Relaxed structures from a DFT study of an ordered alloy with Zn on 1 of 8 Ga sites in GaAs (F-43m); neutral Ga7ZnAs8 cell of symmetry F-43m, in shear on (111) along [11-2]

They can include metastable forms, forms that only their symmetry keeps from distorting, and reference structures, such as a clean host or a free molecule. Many lattices were held, and may come from another functional.

The crystal with its guest (Ga7ZnAs8), relaxed in RPBE with its shear strain held at 28% and its other strains free:
{"group": "Cm", "cell": {"a": 13.355, "b": 8.557, "c": 9.212, "beta": 133.22}, "sites": [["As", "2a", 0.3777, 0, 0.1293], ["As", "2a", 0.3777, 0, 0.6269], ["As", "2a", 0.3815, 0.5, 0.6292], ["As", "2a", 0.3816, 0.5, 0.1343], ["As", "4b", 0.1226, 0.2482, 0.1231], ["As", "4b", 0.131, 0.2495, 0.6313], ["Ga", "2a", 0.0006, 0.5, 0.0004], ["Ga", "2a", 0.494, 0.5, 0.4936], ["Ga", "2a", 0.4986, 0, 0.4985], ["Ga", "4b", 0.2469, 0.252, 0.9998], ["Ga", "4b", 0.2469, 0.2521, 0.4933], ["Zn", "2a", 0.4937, 0.5, 0.9929]]}

The crystal with its guest (Ga7ZnAs8), relaxed in RPBE with its shear strain held at 31.5% and its other strains free:
{"group": "Cm", "cell": {"a": 13.32, "b": 8.585, "c": 9.347, "beta": 134.43}, "sites": [["As", "2a", 0.3785, 0, 0.6271], ["As", "2a", 0.3787, 0, 0.1303], ["As", "2a", 0.3824, 0.5, 0.6292], ["As", "2a", 0.3825, 0.5, 0.1358], ["As", "4b", 0.1227, 0.248, 0.1228], ["As", "4b", 0.1323, 0.2495, 0.6324], ["Ga", "2a", 0.4934, 0.5, 0.4934], ["Ga", "2a", 0.4982, 0, 0.4982], ["Ga", "2a", 0.4999, 0, 0.9998], ["Ga", "4b", 0.246, 0.252, 0.4923], ["Ga", "4b", 0.2461, 0.2519, 0.9995], ["Zn", "2a", 0.4923, 0.5, 0.992]]}

The crystal with its guest (Ga7ZnAs8), relaxed in RPBE with its shear strain held at 38.5% and its other strains free:
{"group": "Cm", "cell": {"a": 13.169, "b": 8.62, "c": 9.08, "beta": 133.08}, "sites": [["As", "2a", 0.2443, 0.5, 0.8593], ["As", "2a", 0.2466, 0, 0.8655], ["As", "2a", 0.2525, 0.5, 0.3714], ["As", "2a", 0.2553, 0, 0.3703], ["As", "4b", 0.4994, 0.2522, 0.8771], ["As", "4b", 0.4995, 0.2494, 0.3626], ["Ga", "2a", 0.0001, 0.5, 0.0036], ["Ga", "2a", 0.0004, 0, 0.5029], ["Ga", "2a", 0.0006, 0.5, 0.5086], ["Ga", "4b", 0.246, 0.2518, 0.0023], ["Ga", "4b", 0.2547, 0.2481, 0.5109], ["Zn", "2a", 0.0011, 0, 0.0126]]}

The crystal with its guest (Ga7ZnAs8), relaxed in RPBE with its shear strain held at 42% and its other strains free:
{"group": "Cm", "cell": {"a": 13.075, "b": 8.63, "c": 8.863, "beta": 131.78}, "sites": [["As", "2a", 0.2424, 0.5, 0.8544], ["As", "2a", 0.2448, 0, 0.8619], ["As", "2a", 0.2536, 0.5, 0.3718], ["As", "2a", 0.2565, 0, 0.3703], ["As", "4b", 0.4987, 0.2494, 0.3578], ["As", "4b", 0.4993, 0.2519, 0.8778], ["Ga", "2a", 0.0004, 0.5, 0.5083], ["Ga", "2a", 0.0005, 0, 0.5034], ["Ga", "2a", 0.0008, 0.5, 0.0084], ["Ga", "4b", 0.2454, 0.252, 0.0028], ["Ga", "4b", 0.2559, 0.248, 0.5142], ["Zn", "2a", 0.0026, 0, 0.0162]]}

The crystal with its guest (Ga7ZnAs8), relaxed in RPBE with its shear strain held at 35% and its other strains free:
{"group": "Cm", "cell": {"a": 13.261, "b": 8.606, "c": 9.297, "beta": 134.34}, "sites": [["As", "2a", 0.2457, 0.5, 0.862], ["As", "2a", 0.2476, 0, 0.8681], ["As", "2a", 0.252, 0.5, 0.372], ["As", "2a", 0.2542, 0, 0.3709], ["As", "4b", 0.4998, 0.2521, 0.8774], ["As", "4b", 0.4999, 0.2494, 0.3654], ["Ga", "2a", 0.0002, 0.5, 0.5073], ["Ga", "2a", 0.0002, 0, 0.5021], ["Ga", "2a", 0.4998, 0, 0.0015], ["Ga", "4b", 0.2461, 0.252, 0.0011], ["Ga", "4b", 0.2541, 0.2482, 0.509], ["Zn", "2a", 0.0006, 0, 0.0101]]}
